Relaxed structures from a DFT study of these cases:
- the reaction O-H* + Ru(tmm)(CO)3 → O-Ru(CO)3(tmm·H)* (Ru(tmm)(CO)3 = tricarbonyl(trimethylenemethane)ruthenium) at a full inhibitor layer of (dimethylamino)trimethylsilane (bound by SiMe3(NMe2) + H* → SiC3H9* + C2H7N; 2.7 per nm²), less one molecule per cell, on amorphous Al2O3 with 7.2 OH per nm²
- tricarbonyl(trimethylenemethane)ruthenium adsorbed on a full inhibitor layer of (dimethylamino)trimethylsilane (bound by SiMe3(NMe2) + H* → SiC3H9* + C2H7N; 2.7 per nm²), less one molecule per cell, on amorphous Al2O3 with 7.2 OH per nm²
- the reaction Ru(tmm)(CO)3 → Ru(tmm)(CO)2* + CO (Ru(tmm)(CO)3 = tricarbonyl(trimethylenemethane)ruthenium) at a full inhibitor layer of (dimethylamino)trimethylsilane (bound by SiMe3(NMe2) + H* → SiC3H9* + C2H7N; 2.7 per nm²), less one molecule per cell, on amorphous Al2O3 with 7.2 OH per nm²
- the reaction Ru(tmm)(CO)3 → Ru(tmm)(CO)2* + CO (Ru(tmm)(CO)3 = tricarbonyl(trimethylenemethane)ruthenium) at a full inhibitor layer of (dimethylamino)trimethylsilane (bound by SiMe3(NMe2) + H* → SiC3H9* + C2H7N; 2.7 per nm²) on amorphous Al2O3 with 7.2 OH per nm²
- the reaction O-H* + Ru(tmm)(CO)3 → O-Ru(CO)3(tmm·H)* (Ru(tmm)(CO)3 = tricarbonyl(trimethylenemethane)ruthenium) at a full inhibitor layer of (dimethylamino)trimethylsilane (bound by SiMe3(NMe2) + H* → SiC3H9* + C2H7N; 2.7 per nm²) on amorphous Al2O3 with 7.2 OH per nm²
- tricarbonyl(trimethylenemethane)ruthenium adsorbed on a full inhibitor layer of (dimethylamino)trimethylsilane (bound by SiMe3(NMe2) + H* → SiC3H9* + C2H7N; 2.7 per nm²) on amorphous Al2O3 with 7.2 OH per nm²

They can include metastable forms and reference structures, such as a clean host or a free molecule. Learned potentials proposed many of the starting structures, and made any amorphous part.

A slab (Al36C16H44O64RuSi3), relaxed in r2SCAN+rVV10 with the first 52 atoms held:
164
Lattice="10.3634 0 0 -0.0736 10.699 0 0 0 30" pbc="T T F"
H 0.559 4.656 6
H 9.607 0.713 6.199
H 5.632 10.403 6.731
O 0.467 5.129 6.829
O 9.748 10.666 6.761
H 9.216 6.821 7.071
O 5.081 10.394 7.52
H 5.85 3.325 7.611
H 1.074 0.032 7.696
O 8.667 6.339 7.703
O 9.895 2.857 7.856
O 7.309 9.059 7.923
O 7.394 1.112 8.008
O 5.21 2.731 8.013
O 2.407 3.369 8.13
Al 9.449 4.684 8.081
Al 1.776 5.05 8.104
O 2.843 6.349 8.106
Al 8.641 10.293 8.097
O 1.708 0.529 8.281
Al 1.059 2.227 8.485
Al 5.694 1.061 8.626
O 7.882 4.029 8.639
O 9.609 8.793 8.656
Al 8.473 2.212 8.85
Al 5.698 9.097 8.78
Al 8.071 7.672 8.858
O 3.776 9.044 9.201
Al 3.864 3.176 9.336
O 0.419 4.942 9.326
O 9.387 0.712 9.424
Al 3.141 7.388 9.432
O 4.031 1.361 9.509
O 6.329 7.542 9.528
Al 2.936 10.63 9.5
O 5.972 10.427 9.972
Al 6.879 4.149 10.114
O 0.801 2.328 10.245
O 5.134 4.168 10.174
Al 10.305 8.272 10.16
O 1.593 7.613 10.329
O 9.011 7.104 10.36
O 7.605 2.534 10.503
O 2.728 4.054 10.619
Al 0.226 0.58 10.739
O 4.096 6.629 10.674
Al 0.954 4.024 10.781
O 1.936 10.629 10.955
O 7.274 5.504 11.122
Al 5.875 6.843 11.183
O 9.971 9.604 11.252
Al 4.009 4.947 11.604
Al 5.859 10.108 11.626
Al 8.9 5.916 11.698
O 10.088 4.557 11.97
Al 8.003 1.814 12.091
Al 2.021 7.28 12.102
O 9.719 1.301 12.226
O 6.373 8.459 12.189
O 4.378 10.57 12.487
O 6.859 0.542 12.571
O 2.517 5.65 12.623
O 5.241 5.974 12.6
O 0.313 7.448 12.678
Al 2.552 10.46 12.669
O 4.456 3.586 12.788
Al 10.144 9.158 12.908
O 2.736 8.578 13.072
O 7.575 3.1 13.17
O 2.302 1.523 13.314
O 8.664 5.949 13.504
O 0.913 10.289 13.534
Al 0.366 1.26 13.757
Al 5.981 3.357 13.757
Al 3.48 2.636 13.916
Al 9.756 4.373 13.87
Al 7.115 8.552 13.852
Al 5.452 0.263 13.972
O 8.862 8.628 13.961
Al 5.143 6.214 14.283
O 0.128 2.881 14.419
Al 2.332 5.363 14.374
Al 9.996 7.059 14.436
O 5.071 1.908 14.478
O 0.614 5.534 14.573
O 6.04 4.761 14.846
O 6.523 7.185 14.769
O 6.696 10.022 14.781
O 3.526 6.661 14.9
O 4.086 9.844 14.896
Al 2.841 8.398 14.962
O 9.479 0.808 15.083
O 2.987 3.884 15.102
Al 7.653 5.665 15.057
O 0.989 8.097 15.168
O 8.621 4.206 15.356
H 2.992 0.924 15.555
Al 9.181 2.549 15.783
H 4.268 9.918 15.843
Al 8.04 10.66 15.781
O 8.878 6.781 15.929
H 1.547 1.897 15.97
H 0.868 8.298 16.107
O 7.529 1.625 16.247
C 2.323 1.233 16.347
H 8.544 7.623 16.283
H 1.837 0.324 16.713
H 5.019 1.802 16.661
O 2.806 8.669 16.775
H 7.074 1.887 17.048
O 8.287 9.499 17.041
C 4.96 5.199 17.066
H 5.823 8.85 17.182
Ru 3.437 4.081 17.347
C 2.107 5.47 17.34
O 5.843 5.902 17.271
O 1.312 6.277 17.325
H 5.269 10.522 17.271
O 9.746 2.677 17.449
C 3.032 1.88 17.481
C 4.432 2.098 17.52
C 5.26 9.56 17.789
H 7.002 3.809 18.109
H 1.148 2.437 18.235
Si 3.544 8.95 18.189
H 0.518 9.572 18.346
C 2.208 2.476 18.438
H 0.233 7.839 18.442
H 4.938 2.104 18.478
H 9.675 5.693 18.499
H 7.822 6.685 18.475
Si 8.49 9.094 18.619
H 5.811 9.729 18.709
Si 9.283 3.254 18.897
C -0.059 8.802 18.857
H 2.069 0.14 19.003
C 7.407 3.33 19.004
H 4.389 6.705 18.959
H 6.942 2.349 19.118
C 3.834 4.304 19.136
C 7.603 7.531 19.123
H 6.523 7.644 19.184
C 9.895 4.972 19.282
C 3.715 7.472 19.323
H 8.079 0.711 19.427
C 2.773 10.19 19.39
H 2.51 2.546 19.475
H 0.608 4.976 19.467
H 2.744 7.026 19.556
H 3.64 0.129 19.789
C 7.927 10.406 19.835
H 7.094 3.931 19.863
H 0.225 8.804 19.911
H 10.303 1.226 20.022
H 7.967 7.273 20.123
O 4.109 4.396 20.241
H 9.414 5.309 20.205
H 2.341 9.646 20.232
H 6.905 10.261 20.187
C 9.978 2.223 20.32
H 4.13 7.832 20.27
H 8.572 10.371 20.715
H 0.473 2.736 20.76
H 9.237 2.102 21.114

A slab (Al36C9H38O61Si3), relaxed in r2SCAN+rVV10 with the first 52 atoms held:
147
Lattice="10.3634 0 0 -0.0736 10.699 0 0 0 27.5" pbc="T T F"
H 0.559 4.656 6
H 9.607 0.713 6.199
H 5.632 10.403 6.731
O 0.467 5.129 6.829
O 9.748 10.666 6.761
H 9.216 6.821 7.071
O 5.081 10.394 7.52
H 5.85 3.325 7.611
H 1.074 0.032 7.696
O 8.667 6.339 7.703
O 9.895 2.857 7.856
O 7.309 9.059 7.923
O 7.394 1.112 8.008
O 5.21 2.731 8.013
O 2.407 3.369 8.13
Al 9.449 4.684 8.081
Al 1.776 5.05 8.104
O 2.843 6.349 8.106
Al 8.641 10.293 8.097
O 1.708 0.529 8.281
Al 1.059 2.227 8.485
Al 5.694 1.061 8.626
O 7.882 4.029 8.639
O 9.609 8.793 8.656
Al 8.473 2.212 8.85
Al 5.698 9.097 8.78
Al 8.071 7.672 8.858
O 3.776 9.044 9.201
Al 3.864 3.176 9.336
O 0.419 4.942 9.326
O 9.387 0.712 9.424
Al 3.141 7.388 9.432
O 4.031 1.361 9.509
O 6.329 7.542 9.528
Al 2.936 10.63 9.5
O 5.972 10.427 9.972
Al 6.879 4.149 10.114
O 0.801 2.328 10.245
O 5.134 4.168 10.174
Al 10.305 8.272 10.16
O 1.593 7.613 10.329
O 9.011 7.104 10.36
O 7.605 2.534 10.503
O 2.728 4.054 10.619
Al 0.226 0.58 10.739
O 4.096 6.629 10.674
Al 0.954 4.024 10.781
O 1.936 10.629 10.955
O 7.274 5.504 11.122
Al 5.875 6.843 11.183
O 9.971 9.604 11.252
Al 4.009 4.947 11.604
Al 5.879 10.118 11.638
Al 8.89 5.925 11.7
O 10.065 4.554 11.953
Al 8.002 1.815 12.093
Al 1.998 7.282 12.086
O 9.723 1.309 12.204
O 6.372 8.453 12.19
O 4.383 10.543 12.495
O 6.87 0.548 12.59
O 2.475 5.651 12.565
O 5.24 5.968 12.613
O 0.293 7.455 12.684
Al 2.548 10.397 12.701
O 4.487 3.603 12.81
Al 10.095 9.152 12.902
O 2.756 8.531 13.081
O 7.592 3.114 13.173
O 2.291 1.447 13.296
O 8.631 5.945 13.503
O 0.889 10.24 13.537
Al 0.368 1.226 13.721
Al 3.496 2.553 13.794
Al 6.006 3.345 13.812
Al 9.708 4.357 13.826
Al 7.078 8.524 13.866
Al 5.361 0.243 14.028
O 8.825 8.631 13.967
Al 2.262 5.402 14.303
Al 5.148 6.152 14.314
O 0.21 2.891 14.364
Al 9.969 7.061 14.45
O 5.048 1.914 14.499
O 0.559 5.528 14.538
O 2.577 3.716 14.805
O 6.507 7.153 14.78
O 6.601 9.986 14.802
O 9.41 0.846 14.947
H 1.618 3.346 14.851
O 6.037 4.729 14.931
O 3.513 6.549 14.861
O 3.828 10.04 14.889
Al 2.864 8.332 14.958
Al 7.652 5.642 15.088
O 1.019 8.03 15.215
O 8.641 4.172 15.334
Al 8.02 10.664 15.697
Al 9.224 2.526 15.759
H 3.759 10.277 15.825
O 8.867 6.766 15.934
H 0.94 8.098 16.177
O 7.589 1.62 16.277
H 8.562 7.599 16.342
O 3.058 8.436 16.71
O 8.434 9.499 16.9
H 6.989 1.882 16.976
H 0.673 5.565 17.074
O 10.119 2.595 17.226
H 6.231 7.95 17.218
H 2.101 4.62 17.534
H 5.22 10.66 17.453
H 1.191 9.657 17.567
H 0.564 0.587 17.666
H 5.293 6.515 17.695
C 1.145 5.015 17.892
C 5.526 7.554 17.952
Si 3.966 8.583 18.046
H 3.668 0.358 18.062
H 8.272 4.919 18.248
C 0.538 10.309 18.152
C 4.458 10.398 18.199
Si 9.189 9.613 18.367
Si 0.021 3.628 18.452
H 9.864 7.22 18.479
H 1.356 5.718 18.7
H 6.025 7.544 18.925
C 8.749 4.334 19.04
H 8.234 1.047 19.102
C 9.29 7.906 19.105
H 1.016 10.452 19.125
H 8.302 7.463 19.247
H 4.885 10.63 19.177
H 8.061 3.537 19.337
C 8.267 0.026 19.491
H 1.792 2.288 19.564
H 3.028 6.949 19.639
C 3.033 8.04 19.57
H 1.998 8.38 19.576
H 7.169 10.362 19.6
C 0.841 2.73 19.872
H 8.876 4.995 19.9
H 9.78 7.944 20.082
H 0.21 1.925 20.254
H 8.711 0.073 20.489
H 3.518 8.419 20.474
H 1.044 3.416 20.698

A slab (Al36C16H44O64RuSi3), relaxed in r2SCAN+rVV10 with the first 52 atoms held:
164
Lattice="10.3634 0 0 -0.0736 10.699 0 0 0 30" pbc="T T F"
H 0.559 4.656 6
H 9.607 0.713 6.199
H 5.632 10.403 6.731
O 0.467 5.129 6.829
O 9.748 10.666 6.761
H 9.216 6.821 7.071
O 5.081 10.394 7.52
H 5.85 3.325 7.611
H 1.074 0.032 7.696
O 8.667 6.339 7.703
O 9.895 2.857 7.856
O 7.309 9.059 7.923
O 7.394 1.112 8.008
O 5.21 2.731 8.013
O 2.407 3.369 8.13
Al 9.449 4.684 8.081
Al 1.776 5.05 8.104
O 2.843 6.349 8.106
Al 8.641 10.293 8.097
O 1.708 0.529 8.281
Al 1.059 2.227 8.485
Al 5.694 1.061 8.626
O 7.882 4.029 8.639
O 9.609 8.793 8.656
Al 8.473 2.212 8.85
Al 5.698 9.097 8.78
Al 8.071 7.672 8.858
O 3.776 9.044 9.201
Al 3.864 3.176 9.336
O 0.419 4.942 9.326
O 9.387 0.712 9.424
Al 3.141 7.388 9.432
O 4.031 1.361 9.509
O 6.329 7.542 9.528
Al 2.936 10.63 9.5
O 5.972 10.427 9.972
Al 6.879 4.149 10.114
O 0.801 2.328 10.245
O 5.134 4.168 10.174
Al 10.305 8.272 10.16
O 1.593 7.613 10.329
O 9.011 7.104 10.36
O 7.605 2.534 10.503
O 2.728 4.054 10.619
Al 0.226 0.58 10.739
O 4.096 6.629 10.674
Al 0.954 4.024 10.781
O 1.936 10.629 10.955
O 7.274 5.504 11.122
Al 5.875 6.843 11.183
O 9.971 9.604 11.252
Al 4.009 4.947 11.604
Al 5.867 10.123 11.641
Al 8.892 5.92 11.706
O 10.055 4.534 11.948
Al 8.01 1.809 12.09
Al 2.008 7.285 12.084
O 9.728 1.312 12.214
O 6.359 8.459 12.201
O 4.377 10.543 12.523
O 6.862 0.556 12.585
O 2.489 5.658 12.563
O 5.245 5.955 12.609
O 0.289 7.436 12.652
Al 2.531 10.392 12.705
O 4.509 3.569 12.77
Al 10.096 9.137 12.894
O 2.742 8.542 13.092
O 7.637 3.125 13.174
O 2.304 1.418 13.323
O 8.614 5.912 13.512
O 0.855 10.245 13.555
Al 0.329 1.226 13.759
Al 3.523 2.53 13.775
Al 6.026 3.37 13.757
Al 9.661 4.316 13.826
Al 7.091 8.529 13.872
O 8.831 8.598 13.937
Al 5.379 0.222 14.043
Al 2.259 5.394 14.299
Al 5.157 6.151 14.308
O 0.214 2.884 14.417
Al 9.979 7.025 14.401
O 5.103 1.915 14.498
O 0.547 5.486 14.492
O 2.592 3.701 14.74
H 1.626 3.328 14.799
O 6.507 7.161 14.789
O 6.651 10.006 14.817
O 6.038 4.721 14.906
O 3.525 6.537 14.86
O 9.308 0.915 14.968
Al 2.875 8.305 14.995
O 3.911 9.958 14.951
Al 7.646 5.655 15.157
O 1.042 7.967 15.168
O 8.611 4.157 15.377
Al 9.209 2.546 15.846
Al 8.007 10.676 15.798
O 8.927 6.781 15.893
H 3.895 10.14 15.903
H 1.057 10.306 15.942
H 0.957 8 16.135
H 8.671 7.621 16.318
H 6.663 1.911 16.376
O 7.536 1.558 16.591
H 1.14 5.072 16.674
H 5.865 8.371 16.71
H 4.536 1.769 16.827
O 2.986 8.367 16.769
O 8.667 9.537 16.908
C 0.997 10.581 16.994
H 0.872 0.948 17.076
H 2.518 4.09 17.247
O 10.028 2.583 17.346
H 5.638 3.914 17.405
O 6.907 6.02 17.402
H 5.587 9.966 17.411
H 1.955 10.363 17.454
C 1.627 4.64 17.553
H 0.345 7.162 17.635
C 5.569 8.893 17.619
C 4.461 1.549 17.889
Si 10.007 9.648 17.883
Si 3.87 8.319 18.134
H 3.84 0.709 18.161
H 1.936 5.464 18.191
H 4.216 5.829 18.207
H 9.312 5.518 18.295
Si 0.362 3.585 18.421
C 0.108 7.913 18.388
H 6.338 8.718 18.369
C 5.516 3.65 18.452
C 7.081 6.405 18.454
C 4.593 2.63 18.803
C 4.021 6.632 18.915
H 9.62 7.522 18.952
Ru 6.414 1.695 19.066
C 9.428 4.755 19.063
H 0.949 7.954 19.08
H 8.471 4.252 19.192
H 5.7 4.433 19.172
H 2.693 10.277 19.348
H 9.367 0.8 19.358
H 1.782 1.823 19.436
H 3.127 6.369 19.483
C 9.677 10.49 19.501
H 4.845 6.67 19.636
C 3.199 9.34 19.573
C 1.186 2.657 19.814
C 6.56 0.012 19.888
H 9.692 5.248 20
H 0.257 10.571 20.048
H 8.983 9.926 20.124
C 4.688 2.233 20.189
H 2.503 8.74 20.163
H 4.038 9.567 20.234
H 1.866 3.336 20.337
C 7.618 2.335 20.356
H 4.102 1.388 20.529
H 0.475 2.27 20.543
O 6.483 9.796 20.588
H 4.865 3.003 20.932
O 8.206 2.7 21.275

A slab (Al36C15H44O63RuSi3), relaxed in r2SCAN+rVV10 with the first 52 atoms held:
162
Lattice="10.3634 0 0 -0.0736 10.699 0 0 0 30" pbc="T T F"
H 0.559 4.656 6
H 9.607 0.713 6.199
H 5.632 10.403 6.731
O 0.467 5.129 6.829
O 9.748 10.666 6.761
H 9.216 6.821 7.071
O 5.081 10.394 7.52
H 5.85 3.325 7.611
H 1.074 0.032 7.696
O 8.667 6.339 7.703
O 9.895 2.857 7.856
O 7.309 9.059 7.923
O 7.394 1.112 8.008
O 5.21 2.731 8.013
O 2.407 3.369 8.13
Al 9.449 4.684 8.081
Al 1.776 5.05 8.104
O 2.843 6.349 8.106
Al 8.641 10.293 8.097
O 1.708 0.529 8.281
Al 1.059 2.227 8.485
Al 5.694 1.061 8.626
O 7.882 4.029 8.639
O 9.609 8.793 8.656
Al 8.473 2.212 8.85
Al 5.698 9.097 8.78
Al 8.071 7.672 8.858
O 3.776 9.044 9.201
Al 3.864 3.176 9.336
O 0.419 4.942 9.326
O 9.387 0.712 9.424
Al 3.141 7.388 9.432
O 4.031 1.361 9.509
O 6.329 7.542 9.528
Al 2.936 10.63 9.5
O 5.972 10.427 9.972
Al 6.879 4.149 10.114
O 0.801 2.328 10.245
O 5.134 4.168 10.174
Al 10.305 8.272 10.16
O 1.593 7.613 10.329
O 9.011 7.104 10.36
O 7.605 2.534 10.503
O 2.728 4.054 10.619
Al 0.226 0.58 10.739
O 4.096 6.629 10.674
Al 0.954 4.024 10.781
O 1.936 10.629 10.955
O 7.274 5.504 11.122
Al 5.875 6.843 11.183
O 9.971 9.604 11.252
Al 4.009 4.947 11.604
Al 5.871 10.12 11.647
Al 8.89 5.922 11.696
O 10.053 4.537 11.94
Al 8.01 1.799 12.087
Al 2.004 7.292 12.095
O 9.732 1.312 12.214
O 6.365 8.456 12.206
O 4.379 10.527 12.541
O 6.888 0.529 12.591
O 2.483 5.657 12.555
O 5.246 5.945 12.604
O 0.292 7.456 12.672
Al 2.525 10.378 12.712
O 4.498 3.566 12.76
Al 10.083 9.146 12.897
O 2.744 8.535 13.119
O 7.621 3.122 13.152
O 2.304 1.407 13.322
O 8.621 5.935 13.492
O 0.85 10.241 13.562
Al 6.016 3.366 13.732
Al 0.336 1.228 13.759
Al 3.52 2.524 13.765
Al 9.685 4.327 13.805
Al 7.09 8.538 13.883
O 8.833 8.611 13.969
Al 5.352 0.199 14.075
Al 2.258 5.385 14.29
Al 5.152 6.147 14.302
O 0.228 2.894 14.406
Al 9.977 7.049 14.432
O 5.107 1.909 14.47
O 0.545 5.508 14.465
O 2.592 3.695 14.73
H 1.624 3.321 14.79
O 3.523 6.513 14.847
O 6.507 7.15 14.764
O 6.041 4.714 14.894
O 6.635 10 14.854
O 9.316 0.931 14.967
Al 2.896 8.277 15.039
O 3.9 9.953 14.996
Al 7.648 5.647 15.073
O 1.053 7.964 15.234
O 8.619 4.167 15.324
Al 8.07 0.022 15.798
Al 9.201 2.569 15.83
O 8.874 6.75 15.914
H 3.913 10.112 15.954
H 1.081 10.319 15.976
H 6.63 1.967 16.148
H 0.96 7.986 16.201
H 8.593 7.552 16.385
O 7.478 1.644 16.487
H 0.918 5.087 16.505
H 4.417 2.438 16.603
O 3.132 8.267 16.796
O 8.639 9.66 16.979
C 1.038 10.586 17.032
H 0.987 0.967 17.122
H 2.327 4.229 17.192
H 5.769 6.752 17.246
H 6.215 8.465 17.238
O 9.958 2.626 17.36
H 5.81 4.293 17.365
C 1.417 4.786 17.425
H 1.98 10.297 17.496
C 4.363 2.071 17.621
H 0.224 7.234 17.732
H 3.617 1.307 17.805
C 5.727 7.683 17.822
Si 9.992 9.745 17.937
H 1.695 5.687 17.962
H 8.903 5.572 18.142
Si 3.92 8.004 18.205
Si 0.19 3.761 18.378
C 5.684 3.951 18.388
C 0.022 8.006 18.473
Ru 6.378 1.835 18.698
C 4.667 2.995 18.663
H 6.308 7.53 18.733
H 3.622 5.57 18.828
H 3.952 10.407 18.947
C 9.19 4.898 18.952
H 9.515 7.657 19.036
H 5.993 4.636 19.166
H 0.864 8.025 19.167
C 6.548 0.042 19.257
H 9.532 0.992 19.333
H 8.303 4.348 19.252
C 3.457 6.543 19.284
C 3.605 9.454 19.344
H 1.723 2.17 19.488
H 2.534 9.54 19.545
C 9.759 10.665 19.526
H 2.445 6.573 19.691
C 1.07 2.98 19.826
H 9.512 5.505 19.801
O 6.611 9.746 19.82
H 0.435 0.007 20.04
C 4.759 2.406 19.977
C 7.593 2.255 20.052
H 4.142 6.618 20.138
H 4.086 1.595 20.231
H 9.043 10.196 20.2
H 1.705 3.734 20.301
H 4.106 9.298 20.301
H 0.396 2.581 20.584
H 5.05 3.04 20.806
O 8.14 2.516 21.031

A slab (Al36C13H36O64RuSi2), relaxed in r2SCAN+rVV10 with the first 52 atoms held:
152
Lattice="10.3634 0 0 -0.0736 10.699 0 0 0 30" pbc="T T F"
H 0.559 4.656 6
H 9.607 0.713 6.199
H 5.632 10.403 6.731
O 0.467 5.129 6.829
O 9.748 10.666 6.761
H 9.216 6.821 7.071
O 5.081 10.394 7.52
H 5.85 3.325 7.611
H 1.074 0.032 7.696
O 8.667 6.339 7.703
O 9.895 2.857 7.856
O 7.309 9.059 7.923
O 7.394 1.112 8.008
O 5.21 2.731 8.013
O 2.407 3.369 8.13
Al 9.449 4.684 8.081
Al 1.776 5.05 8.104
O 2.843 6.349 8.106
Al 8.641 10.293 8.097
O 1.708 0.529 8.281
Al 1.059 2.227 8.485
Al 5.694 1.061 8.626
O 7.882 4.029 8.639
O 9.609 8.793 8.656
Al 8.473 2.212 8.85
Al 5.698 9.097 8.78
Al 8.071 7.672 8.858
O 3.776 9.044 9.201
Al 3.864 3.176 9.336
O 0.419 4.942 9.326
O 9.387 0.712 9.424
Al 3.141 7.388 9.432
O 4.031 1.361 9.509
O 6.329 7.542 9.528
Al 2.936 10.63 9.5
O 5.972 10.427 9.972
Al 6.879 4.149 10.114
O 0.801 2.328 10.245
O 5.134 4.168 10.174
Al 10.305 8.272 10.16
O 1.593 7.613 10.329
O 9.011 7.104 10.36
O 7.605 2.534 10.503
O 2.728 4.054 10.619
Al 0.226 0.58 10.739
O 4.096 6.629 10.674
Al 0.954 4.024 10.781
O 1.936 10.629 10.955
O 7.274 5.504 11.122
Al 5.875 6.843 11.183
O 9.971 9.604 11.252
Al 4.009 4.947 11.604
Al 5.877 10.121 11.641
Al 8.894 5.923 11.701
O 10.068 4.546 11.956
Al 8.01 1.813 12.088
Al 1.998 7.277 12.082
O 9.731 1.31 12.215
O 6.367 8.456 12.198
O 4.378 10.547 12.501
O 6.87 0.558 12.577
O 2.479 5.649 12.569
O 5.232 5.976 12.618
O 0.288 7.437 12.671
Al 2.545 10.394 12.688
O 4.497 3.592 12.792
Al 10.1 9.139 12.901
O 2.75 8.531 13.073
O 7.616 3.117 13.172
O 2.299 1.437 13.305
O 8.629 5.929 13.503
O 0.89 10.235 13.53
Al 0.376 1.219 13.735
Al 3.508 2.549 13.783
Al 6.019 3.34 13.79
Al 9.701 4.337 13.83
Al 7.074 8.525 13.878
Al 5.357 0.23 14.038
O 8.824 8.615 13.957
Al 2.262 5.396 14.304
Al 5.144 6.157 14.323
O 0.228 2.885 14.39
Al 9.964 7.045 14.441
O 5.059 1.914 14.492
O 0.559 5.517 14.541
H 1.619 3.337 14.83
O 2.586 3.71 14.798
O 6.501 7.156 14.802
O 6.63 10.011 14.789
O 6.044 4.723 14.9
O 3.501 6.55 14.881
Al 2.856 8.342 14.948
O 3.894 9.99 14.916
O 9.451 0.837 14.991
Al 7.649 5.627 15.083
O 0.996 8.038 15.189
O 8.647 4.159 15.345
Al 8.037 10.665 15.715
Al 9.255 2.524 15.81
O 8.859 6.762 15.922
H 3.935 10.06 15.888
H 0.853 8.296 16.11
O 7.644 1.616 16.333
H 8.535 7.617 16.268
O 3.057 8.577 16.702
H 5.188 1.101 16.758
H 2.982 2.014 16.858
O 8.388 9.423 16.858
H 7.076 1.87 17.065
H 0.975 5.527 17.142
O 10.109 2.648 17.309
H 3.036 7.817 17.285
O 5.204 4.974 17.679
C 5.108 0.749 17.78
H 2.18 4.383 17.751
H 8.46 5.377 17.842
C 2.888 1.655 17.877
C 1.281 4.944 18.017
H 5.872 0.063 18.127
C 5.002 3.98 18.21
H 10.249 7.351 18.161
C 3.795 0.659 18.339
H 1.898 1.719 18.303
H 0.708 8.914 18.354
Si 10.252 3.773 18.477
Si 8.609 9.184 18.471
H 7.14 7.179 18.592
C 8.66 4.734 18.698
C 10.235 8.299 18.704
H 7.819 4.046 18.825
H 1.535 5.638 18.822
H 9.5 0.764 18.874
H 6.229 8.645 18.929
C 7.187 8.146 19.099
Ru 4.552 2.405 19.206
C 8.741 0.127 19.335
H 7.79 0.66 19.268
H 8.7 5.365 19.59
C 3.747 0.37 19.735
H 0.057 8.069 19.757
H 2.79 0.401 20.242
H 0.987 2.247 20.188
C 0.189 2.991 20.155
H 7.275 7.948 20.17
H 4.417 10.402 20.155
H 8.981 0.024 20.396
C 6.063 2.395 20.382
H 9.638 2.506 20.501
C 3.545 3.44 20.456
H 0.438 3.77 20.879
O 6.919 2.403 21.14
O 3.011 4.088 21.23
